Relaxed point defects in CuP15 (P21)

Each is one defect in a periodic cell, named by the atoms that it adds and removes. Nearby atoms may have rearranged, and its site needn't be the most stable one. Unless it was free, the lattice is the bulk crystal's, which may come from another functional.

One interstitial P atom (Cu4P61, charge +2, atomic moments summing to 0.5 μB), loosely relaxed in r2SCAN:
65
Lattice="-9.6999 0 -0.0426 0.0102 0 -11.6832 0 -13.191 0" pbc="T T T"
P -5.943 -1.32 -11.689
P -2.84 -1.222 -11.607
P -6.941 -9.949 -11.452
P -3.792 -9.98 -11.358
P -9.189 -1.305 -11.275
P -8.779 -7.132 -10.797
P -1.994 -7.063 -10.74
P -5.387 -7.203 -10.308
P -8.69 -10.408 -10.223
P -2.043 -10.35 -10.102
Cu -9.003 -5.009 -10.041
P -5.401 -10.277 -9.874
P -5.221 -5.063 -9.89
P -9.05 -8.529 -9.107
P -1.677 -8.455 -8.993
P -7.11 -4.781 -8.808
P -5.316 -8.518 -8.616
P -3.009 -4.866 -8.442
P -0.74 -4.682 -8.278
P -6.855 -2.784 -7.899
Cu -7.35 -8.194 -7.604
P -3.476 -2.832 -7.634
P -0.488 -2.665 -7.428
P -6.961 -6.028 -6.985
P -3.444 -6.078 -6.622
P -0.467 -5.955 -6.497
P -7.498 -11.83 -6.375
P -5.258 -3.04 -6.414
P -8.364 -2.903 -6.298
P -1.102 -11.808 -6.037
P -4.272 -11.899 -5.936
P -2.084 -2.891 -5.92
P -7.5 -9.584 -5.836
P -5.277 -5.221 -5.799
P -1.108 -9.613 -5.591
P -8.399 -5.084 -5.624
P -4.268 -9.683 -5.497
P -2.041 -5.093 -5.237
P -9.055 -12.585 -5.044
P -6.06 -12.641 -4.928
P -2.629 -12.546 -4.606
P -9.075 -9.281 -4.353
P -6.016 -9.353 -4.241
Cu -2.422 -1.568 -4.116
P -2.663 -9.379 -4.021
P -8.762 -11.221 -3.315
P -6.417 -11.277 -3.186
P -4.401 -1.99 -3.015
P -2.719 -11.226 -2.898
P -8.109 -1.912 -2.788
P -0.738 -1.976 -2.625
P -4.309 -3.821 -1.859
Cu -0.764 -11.581 -1.741
P -7.773 -3.836 -1.746
P -1.096 -3.87 -1.507
P -4.394 -0.571 -1.363
P -7.721 -0.563 -1.02
P -1.024 -0.557 -0.954
P -0.572 -7.859 -0.524
P -6.022 -3.508 -0.524
P -6.97 -7.74 -0.155
P -2.819 -3.454 -0.239
P -3.79 -7.758 -0.079
P -9.197 -3.557 -0.082
P -0.565 -10.116 -0.017

One interstitial P atom (Cu4P61, charge -2, atomic moments summing to 0.5 μB), loosely relaxed in r2SCAN:
65
Lattice="-9.6999 0 -0.0426 0.0102 0 -11.6832 0 -13.191 0" pbc="T T T"
P -9.084 -3.492 -11.65
P -5.827 -1.22 -11.701
P -2.697 -1.133 -11.65
P -6.909 -10.108 -11.277
P -9.073 -1.186 -11.328
P -3.718 -10.337 -10.958
P -2.011 -7.187 -10.873
P -8.672 -7.135 -10.898
P -5.292 -7.168 -10.572
P -8.775 -10.383 -10.208
Cu -8.945 -5.005 -9.964
P -5.449 -10.288 -9.606
P -2.052 -10.385 -9.504
P -9.027 -8.458 -9.147
P -1.587 -8.269 -8.967
P -7.002 -4.765 -8.778
P -5.336 -8.314 -8.73
P -3.305 -4.794 -8.485
P -0.956 -4.734 -8.375
P -7.037 -2.847 -7.8
P -2.999 -11.181 -7.737
Cu -7.348 -8.182 -7.625
P -3.694 -2.809 -7.536
P -0.665 -2.732 -7.463
P -7.12 -5.992 -6.995
P -3.668 -6.057 -6.671
P -0.653 -5.984 -6.549
P -1.214 -11.91 -6.287
P -5.456 -3.035 -6.277
P -7.499 -12.078 -6.183
P -8.609 -2.93 -6.233
P -4.287 -10.024 -5.856
P -1.052 -9.767 -5.884
P -7.496 -9.707 -5.924
P -2.211 -2.93 -5.919
P -4.442 -12.25 -5.786
P -5.461 -5.231 -5.73
P -8.623 -5.085 -5.627
P -2.22 -5.133 -5.292
P -9.112 -12.662 -4.865
P -2.593 -12.64 -4.663
P -6.173 -12.692 -4.546
P -9.1 -9.317 -4.512
P -5.991 -9.356 -4.401
P -2.686 -9.436 -4.429
Cu -2.334 -1.627 -4.099
P -8.782 -11.171 -3.31
P -2.637 -11.156 -3.094
P -6.491 -11.047 -3.077
P -4.28 -2.075 -2.958
P -7.945 -2.026 -2.771
P -0.597 -2.015 -2.646
Cu -0.757 -11.512 -1.766
P -4.209 -3.82 -1.679
P -7.59 -3.849 -1.518
P -0.959 -3.826 -1.418
P -4.276 -0.55 -1.416
P -7.594 -0.55 -1.115
P -0.905 -0.489 -1.049
P -0.464 -7.924 -0.575
P -5.849 -3.468 -0.255
P -6.888 -7.942 -0.206
P -0.544 -10.061 -0.055
P -2.67 -3.376 -0.138
P -3.748 -8.211 -0.05

Cu in place of one P atom (Cu5P59, charge +2), loosely relaxed in r2SCAN:
64
Lattice="-9.6999 0 -0.0426 0.0102 0 -11.6832 0 -13.191 0" pbc="T T T"
P -0.599 -10.194 -11.655
P -3.86 -7.946 -11.678
P -2.571 -1.214 -11.687
P -6.996 -10.119 -11.452
P -3.842 -10.191 -11.311
P -8.918 -1.312 -11.324
P -8.789 -7.203 -10.789
P -2.092 -7.237 -10.645
P -5.409 -7.233 -10.32
P -8.733 -10.504 -10.197
P -2.082 -10.548 -10.077
Cu -8.926 -5.014 -10.081
P -5.48 -10.506 -9.879
P -9.087 -8.612 -9.108
P -1.725 -8.655 -8.948
P -6.97 -4.682 -8.926
P -5.369 -8.691 -8.697
P -3.275 -4.666 -8.642
P -0.929 -4.659 -8.526
P -7.012 -2.813 -7.84
Cu -7.357 -8.199 -7.661
P -3.666 -2.745 -7.576
P -0.608 -2.716 -7.516
P -7.068 -5.976 -7.191
P -3.627 -6.026 -6.9
P -0.637 -6.001 -6.763
P -7.563 -11.876 -6.421
P -5.426 -3.079 -6.337
P -8.571 -3.012 -6.277
P -7.662 -9.64 -5.977
P -2.157 -2.982 -6.003
P -4.341 -11.714 -5.853
P -5.413 -5.299 -5.883
P -1.116 -11.382 -5.795
P -8.591 -5.201 -5.781
P -2.191 -5.221 -5.446
P -9.129 -12.616 -5.08
P -4.32 -9.607 -5.039
P -6.106 -12.626 -4.941
P -2.641 -12.594 -4.738
P -9.142 -9.376 -4.368
Cu -1.579 -9.835 -4.196
P -6.356 -9.334 -4.242
Cu -2.188 -1.601 -4.229
P -8.755 -11.306 -3.328
P -6.519 -11.285 -3.191
P -4.194 -1.896 -3.157
P -3.488 -9.661 -2.997
P -7.834 -1.951 -2.85
P -2.717 -11.611 -2.721
P -0.463 -1.967 -2.732
P -4.118 -3.713 -1.97
Cu -0.667 -11.64 -1.692
P -7.452 -3.825 -1.703
P -0.819 -3.851 -1.636
P -4.066 -0.499 -1.528
P -7.514 -0.534 -1.136
P -0.749 -0.61 -1
P -5.704 -3.368 -0.47
P -0.647 -7.943 -0.447
P -2.576 -3.432 -0.406
P -6.956 -7.888 -0.088
P -8.971 -3.57 -0.138
P -5.701 -1.137 -0.103

Cu in place of one P atom (Cu5P59, charge -2), loosely relaxed in r2SCAN:
64
Lattice="-9.6999 0 -0.0426 0.0102 0 -11.6832 0 -13.191 0" pbc="T T T"
P -0.683 -10.278 -11.684
P -8.789 -1.328 -11.692
P -2.346 -1.218 -11.552
P -2.039 -3.376 -11.482
P -7.101 -10.162 -11.41
P -5.684 -0.899 -11.448
P -3.965 -10.24 -11.349
P -5.867 -3.066 -11.064
P -8.897 -7.192 -10.887
P -2.21 -7.229 -10.87
P -5.522 -7.143 -10.635
P -8.854 -10.483 -10.163
Cu -9.024 -4.99 -10.174
P -2.196 -10.484 -10.097
P -5.554 -10.336 -9.829
P -9.201 -8.544 -9.15
P -1.868 -8.53 -9.072
P -5.487 -8.407 -8.866
P -7.149 -4.795 -8.868
P -3.439 -4.77 -8.634
P -1.082 -4.7 -8.515
P -7.215 -2.874 -7.868
Cu -7.451 -8.172 -7.693
P -3.861 -2.808 -7.664
P -0.808 -2.724 -7.506
P -7.282 -5.977 -7.058
P -3.818 -6.022 -6.808
P -0.823 -5.962 -6.672
P -5.608 -3.05 -6.376
P -7.487 -11.927 -6.337
P -8.753 -2.985 -6.278
P -1.082 -11.964 -5.956
P -7.494 -9.635 -5.969
P -2.418 -2.912 -6.002
P -4.249 -11.953 -5.922
P -5.596 -5.24 -5.81
P -1.075 -9.738 -5.679
P -8.8 -5.15 -5.664
P -4.227 -9.718 -5.613
P -2.392 -5.136 -5.398
P -9.005 -12.664 -4.945
P -6.024 -12.645 -4.863
P -2.669 -12.646 -4.541
P -9.046 -9.328 -4.458
P -5.994 -9.333 -4.396
P -2.629 -9.432 -4.122
Cu -2.695 -1.691 -4.095
P -8.714 -11.197 -3.301
P -6.368 -11.184 -3.197
P -2.714 -11.224 -2.904
P -0.754 -2.125 -2.893
P -6.673 -2.329 -2.712
P -4.4 -2.321 -2.637
Cu -0.735 -11.661 -1.794
P -0.854 -3.883 -1.622
P -0.755 -0.689 -1.271
P -7.182 -0.625 -1.328
P -6.829 -3.907 -1.198
P -4.059 -0.616 -1.247
Cu -4.056 -3.409 -0.645
P -0.707 -8.03 -0.544
P -8.822 -3.575 -0.361
P -7.124 -7.968 -0.241
P -3.965 -8.042 -0.209

Cu in place of one P atom (Cu5P59, charge +1, atomic moments summing to 0.6 μB), loosely relaxed in r2SCAN:
64
Lattice="-9.6999 0 -0.0426 0.0102 0 -11.6832 0 -13.191 0" pbc="T T T"
P -3.861 -7.96 -11.684
P -2.593 -1.257 -11.679
P -0.596 -10.211 -11.639
P -7 -10.126 -11.436
P -3.847 -10.198 -11.31
P -8.946 -1.348 -11.333
P -8.788 -7.214 -10.772
P -2.097 -7.249 -10.645
P -5.415 -7.228 -10.339
P -8.732 -10.503 -10.173
P -2.089 -10.544 -10.066
Cu -8.93 -5.018 -10.072
P -5.476 -10.483 -9.862
P -9.085 -8.612 -9.08
P -1.734 -8.655 -8.932
P -6.983 -4.668 -8.914
P -5.388 -8.657 -8.697
P -3.303 -4.666 -8.641
P -0.949 -4.659 -8.521
P -7.036 -2.804 -7.823
Cu -7.356 -8.178 -7.629
P -3.688 -2.746 -7.566
P -0.637 -2.716 -7.506
P -7.087 -5.959 -7.183
P -3.659 -6.024 -6.896
P -0.657 -6.002 -6.76
P -7.557 -11.767 -6.384
P -5.447 -3.065 -6.322
P -8.602 -3 -6.264
P -1.129 -11.552 -5.96
P -2.184 -2.982 -5.989
P -4.329 -11.754 -5.869
P -7.646 -9.532 -5.875
P -5.437 -5.283 -5.871
P -8.617 -5.188 -5.777
P -2.215 -5.224 -5.449
P -9.107 -12.556 -5.069
P -4.242 -9.629 -5.135
P -6.115 -12.567 -4.921
P -2.621 -12.636 -4.793
Cu -1.52 -9.869 -4.47
P -9.1 -9.228 -4.254
P -6.219 -9.255 -4.241
Cu -2.244 -1.619 -4.209
P -8.734 -11.195 -3.324
P -6.482 -11.206 -3.183
P -3.338 -9.587 -3.122
P -4.215 -1.944 -3.094
P -2.567 -11.504 -2.858
P -7.836 -1.97 -2.845
P -0.489 -1.988 -2.733
P -4.135 -3.776 -1.937
Cu -0.604 -11.664 -1.684
P -7.473 -3.858 -1.707
P -0.848 -3.877 -1.635
P -4.119 -0.536 -1.465
P -7.508 -0.577 -1.11
P -0.775 -0.631 -1.003
P -0.642 -7.955 -0.433
P -5.728 -3.47 -0.448
P -2.59 -3.48 -0.38
P -6.968 -7.9 -0.093
P -8.994 -3.601 -0.149
P -5.719 -1.237 -0.071

Cu in place of one P atom (Cu5P59, charge -1, atomic moments summing to 0.6 μB), loosely relaxed in r2SCAN:
64
Lattice="-9.6999 0 -0.0426 0.0102 0 -11.6832 0 -13.191 0" pbc="T T T"
P -8.833 -1.312 -11.634
P -2.38 -1.159 -11.532
P -3.965 -10.223 -11.37
P -7.104 -10.147 -11.435
P -2.085 -3.319 -11.366
P -5.655 -1.041 -11.369
P -5.685 -3.286 -11.271
P -8.895 -7.191 -10.886
P -2.215 -7.215 -10.875
P -5.524 -7.14 -10.639
P -8.854 -10.482 -10.187
P -2.201 -10.476 -10.114
Cu -9.012 -5.002 -10.11
P -5.557 -10.339 -9.856
P -9.203 -8.551 -9.159
P -1.874 -8.527 -9.082
P -5.486 -8.415 -8.88
P -7.126 -4.81 -8.826
P -3.418 -4.797 -8.586
P -1.063 -4.717 -8.466
P -7.189 -2.891 -7.829
Cu -7.447 -8.186 -7.706
P -3.837 -2.835 -7.613
P -0.785 -2.74 -7.461
P -7.256 -6.008 -7.041
P -3.795 -6.065 -6.777
P -0.794 -5.994 -6.65
P -7.493 -11.921 -6.37
P -5.586 -3.08 -6.334
P -8.73 -3 -6.236
P -4.259 -11.944 -5.955
P -1.083 -11.949 -5.997
P -7.501 -9.636 -5.978
P -2.391 -2.945 -5.963
P -5.576 -5.276 -5.789
P -1.087 -9.729 -5.684
P -4.238 -9.712 -5.625
P -8.771 -5.171 -5.65
P -2.364 -5.174 -5.371
P -9.014 -12.653 -4.979
P -6.033 -12.63 -4.893
P -2.668 -12.618 -4.578
P -9.053 -9.323 -4.469
P -6.004 -9.333 -4.404
P -2.644 -9.425 -4.13
Cu -2.685 -1.659 -4.105
P -8.723 -11.196 -3.325
P -6.372 -11.184 -3.214
P -2.73 -11.222 -2.926
P -0.803 -2.121 -2.837
P -6.771 -2.217 -2.712
P -4.495 -2.176 -2.72
Cu -0.753 -11.62 -1.823
P -0.904 -3.852 -1.541
P -6.916 -3.907 -1.306
P -0.773 -0.65 -1.251
P -7.185 -0.614 -1.192
P -4.11 -0.587 -1.192
Cu -3.885 -3.458 -0.969
P -0.71 -8.004 -0.551
P -7.125 -7.951 -0.252
P -8.843 -3.565 -0.274
P -3.966 -8.021 -0.223
P -0.698 -10.253 -0.015

P in place of one Cu atom (Cu3P61, charge +2), loosely relaxed in r2SCAN:
64
Lattice="-9.6999 0 -0.0426 0.0102 0 -11.6832 0 -13.191 0" pbc="T T T"
P -0.697 -10.162 -11.655
P -8.81 -3.666 -11.69
P -5.405 -1.461 -11.585
P -3.979 -10.111 -11.357
P -7.112 -10.042 -11.417
P -8.737 -1.408 -11.254
P -8.921 -7.174 -10.713
P -2.227 -7.179 -10.674
P -5.537 -7.101 -10.447
P -8.851 -10.459 -10.171
P -2.225 -10.467 -10.107
P -5.57 -10.331 -9.853
Cu -9.119 -5.01 -9.903
P -9.224 -8.586 -9.044
P -1.894 -8.583 -8.956
P -5.486 -8.455 -8.76
P -7.218 -4.625 -8.719
P -3.585 -4.643 -8.511
P -1.19 -4.536 -8.384
P -7.33 -2.743 -7.662
Cu -7.454 -8.166 -7.613
P -4.069 -2.68 -7.574
P -0.857 -2.564 -7.383
P -7.328 -5.939 -7.006
P -3.931 -5.932 -6.688
P -0.931 -5.866 -6.613
P -7.474 -11.915 -6.383
P -5.726 -2.985 -6.176
P -0.992 -11.98 -6.058
P -8.869 -2.933 -6.078
P -4.299 -11.924 -6.032
P -2.552 -2.861 -6.008
P -7.471 -9.637 -5.902
P -5.712 -5.187 -5.676
P -1.054 -9.775 -5.606
P -8.874 -5.124 -5.617
P -4.211 -9.726 -5.533
P -2.483 -5.085 -5.281
P -8.962 -12.691 -4.973
P -6.021 -12.673 -4.923
P -2.658 -12.55 -4.684
P -9.021 -9.374 -4.386
P -5.982 -9.384 -4.308
P -2.466 -1.524 -4.201
P -2.603 -9.59 -4.018
P -8.675 -11.265 -3.285
P -6.339 -11.279 -3.192
P -4.327 -1.906 -2.995
P -2.655 -11.419 -2.85
P -9.649 -2.07 -2.779
P -7.43 -2.176 -2.605
P -3.917 -3.871 -2.04
Cu -0.64 -11.68 -1.697
P -0.461 -3.946 -1.693
P -7.212 -4.062 -1.471
P -3.914 -0.594 -1.231
P -0.481 -0.689 -1.045
P -7.183 -0.73 -0.946
P -2.295 -3.626 -0.573
P -0.739 -7.879 -0.425
P -5.359 -3.697 -0.379
P -3.98 -7.882 -0.092
P -7.132 -7.821 -0.12
P -2.283 -1.45 -0.054

P in place of one Cu atom (Cu3P61, charge -2), loosely relaxed in r2SCAN:
64
Lattice="-9.6999 0 -0.0426 0.0102 0 -11.6832 0 -13.191 0" pbc="T T T"
P -9.209 -3.658 -11.716
P -5.974 -1.341 -11.673
P -2.856 -1.377 -11.579
P -0.276 -10.397 -11.5
P -9.222 -1.392 -11.258
P -6.763 -10.195 -11.167
P -3.62 -10.299 -11.135
P -1.834 -7.305 -10.976
P -8.563 -7.254 -10.81
P -5.164 -7.17 -10.606
Cu -8.915 -5.095 -9.98
P -8.51 -10.457 -9.888
P -1.813 -10.454 -9.916
P -5.204 -10.283 -9.599
P -1.544 -8.422 -9.051
P -8.901 -8.474 -9.004
P -6.961 -4.757 -8.802
P -5.147 -8.297 -8.732
P -3.237 -4.828 -8.476
P -0.903 -4.744 -8.364
P -6.996 -2.84 -7.815
Cu -7.154 -8.162 -7.585
P -3.637 -2.833 -7.564
P -0.617 -2.729 -7.454
P -7.049 -5.976 -7.01
P -3.604 -6.066 -6.649
P -0.604 -5.974 -6.534
P -5.4 -3.046 -6.309
P -4.318 -11.964 -6.232
P -7.746 -11.867 -6.184
P -8.556 -2.937 -6.233
P -4.414 -9.815 -5.953
P -7.506 -9.639 -5.891
P -2.183 -2.924 -5.917
P -1.085 -11.912 -5.835
P -1.205 -9.666 -5.754
P -5.407 -5.228 -5.734
P -8.555 -5.095 -5.624
P -2.168 -5.125 -5.265
P -6.048 -12.714 -5.049
P -2.789 -12.58 -4.669
P -9.18 -9.044 -4.586
P -9.134 -12.363 -4.524
P -5.935 -9.563 -4.363
P -2.787 -9.326 -4.237
Cu -2.47 -1.598 -4.101
P -6.068 -11.453 -3.326
P -9.037 -10.631 -3.084
P -3.16 -11.145 -3.021
P -4.428 -2.04 -2.971
P -8.11 -1.993 -2.733
P -0.761 -2.027 -2.601
P -1.367 -10.001 -2.41
P -4.379 -3.877 -1.828
P -7.736 -3.899 -1.629
P -1.084 -3.942 -1.508
P -4.389 -0.627 -1.324
P -7.769 -0.607 -1.011
P -1.073 -0.648 -0.896
P -0.265 -8.216 -0.514
P -5.992 -3.574 -0.365
P -2.836 -3.591 -0.259
P -3.645 -8.161 -0.173
P -6.787 -8.027 -0.14

P in place of one Cu atom (Cu3P61, charge +1, atomic moments summing to 0.5 μB), loosely relaxed in r2SCAN:
64
Lattice="-9.6999 0 -0.0426 0.0102 0 -11.6832 0 -13.191 0" pbc="T T T"
P -2.492 -1.448 -11.528
P -0.58 -10.397 -11.413
P -5.748 -1.505 -11.369
P -6.97 -10.334 -11.172
P -8.998 -1.47 -11.237
P -3.842 -10.372 -11.067
P -8.756 -7.384 -10.81
P -2.094 -7.352 -10.783
P -5.411 -7.292 -10.517
Cu -8.955 -5.222 -10.152
P -8.727 -10.593 -9.917
P -2.077 -10.548 -9.809
P -5.445 -10.437 -9.566
P -9.079 -8.601 -8.991
P -7.007 -4.816 -9.031
P -1.744 -8.541 -8.907
P -3.336 -4.883 -8.767
P -5.377 -8.463 -8.684
P -0.981 -4.815 -8.658
P -7.064 -2.795 -8.291
P -3.734 -2.766 -8.18
P -0.662 -2.706 -8.125
Cu -7.344 -8.107 -7.526
P -7.127 -5.824 -7.118
P -3.666 -5.804 -6.755
P -5.442 -2.798 -6.809
P -8.666 -2.712 -6.783
P -0.71 -5.742 -6.65
P -2.214 -2.541 -6.642
P -7.564 -11.842 -6.251
P -5.475 -4.896 -5.951
P -8.649 -4.768 -5.88
P -1.151 -11.979 -5.809
P -4.342 -11.906 -5.766
P -7.538 -9.564 -5.767
P -2.237 -4.619 -5.576
P -1.175 -9.759 -5.424
P -4.297 -9.7 -5.314
P -9.045 -12.641 -4.837
P -6.139 -12.637 -4.785
P -2.754 -12.509 -4.313
P -9.114 -9.312 -4.256
P -6.087 -9.348 -4.123
P -2.799 -1.469 -3.958
P -2.689 -9.458 -3.816
P -8.773 -11.217 -3.16
P -6.466 -11.255 -3.047
P -0.331 -2.015 -2.716
P -4.514 -1.624 -2.675
P -2.744 -11.25 -2.583
P -7.696 -2.001 -2.641
P -4.194 -3.695 -1.978
P -0.798 -3.94 -1.707
Cu -0.698 -11.7 -1.565
P -7.452 -3.952 -1.635
P -0.762 -0.708 -0.97
P -7.436 -0.698 -0.833
P -4.203 -0.495 -0.838
P -2.574 -3.594 -0.487
P -0.597 -8.22 -0.414
P -5.685 -3.696 -0.376
P -6.978 -8.175 -0.12
P -3.854 -8.222 -0.057
P -9.024 -3.721 -0.129

P in place of one Cu atom (Cu3P61, charge -1, atomic moments summing to 0.5 μB), loosely relaxed in r2SCAN:
64
Lattice="-9.6999 0 -0.0426 0.0102 0 -11.6832 0 -13.191 0" pbc="T T T"
P -9.21 -3.669 -11.721
P -5.978 -1.373 -11.673
P -2.852 -1.398 -11.566
P -0.272 -10.411 -11.418
P -9.226 -1.404 -11.254
P -3.624 -10.299 -11.131
P -6.794 -10.216 -11.131
P -1.86 -7.296 -10.948
P -8.57 -7.251 -10.802
P -5.184 -7.177 -10.626
Cu -8.923 -5.092 -9.971
P -1.837 -10.443 -9.881
P -8.521 -10.438 -9.814
P -5.21 -10.287 -9.599
P -8.92 -8.439 -8.985
P -1.578 -8.399 -9.025
P -5.157 -8.293 -8.758
P -6.964 -4.752 -8.807
P -3.249 -4.82 -8.479
P -0.913 -4.743 -8.365
P -7.002 -2.831 -7.832
Cu -7.156 -8.122 -7.594
P -3.643 -2.82 -7.575
P -0.629 -2.725 -7.464
P -7.044 -5.948 -7.001
P -3.618 -6.045 -6.642
P -0.611 -5.971 -6.537
P -5.408 -3.011 -6.323
P -8.564 -2.926 -6.252
P -4.36 -11.998 -6.131
P -7.626 -11.913 -6.144
P -1.076 -11.901 -5.994
P -4.374 -9.781 -5.907
P -7.508 -9.631 -5.927
P -2.189 -2.919 -5.928
P -1.186 -9.66 -5.807
P -5.409 -5.19 -5.726
P -8.566 -5.084 -5.63
P -2.172 -5.116 -5.273
P -6.03 -12.623 -4.831
P -2.714 -12.617 -4.759
P -9.171 -12.442 -4.669
P -9.168 -9.105 -4.596
P -5.946 -9.368 -4.425
P -2.778 -9.368 -4.304
Cu -2.446 -1.601 -4.101
P -6.104 -11.158 -3.205
P -9.033 -10.772 -3.191
P -3.069 -11.191 -3.131
P -4.416 -2.028 -2.973
P -8.118 -2.017 -2.728
P -0.763 -2.041 -2.576
P -1.298 -10.179 -2.36
P -4.37 -3.881 -1.85
P -7.741 -3.925 -1.637
P -1.09 -3.97 -1.505
P -4.387 -0.642 -1.304
P -7.77 -0.631 -1.009
P -1.078 -0.65 -0.878
P -0.281 -8.21 -0.46
P -5.99 -3.601 -0.388
P -2.844 -3.613 -0.263
P -3.651 -8.161 -0.174
P -6.808 -8.058 -0.137
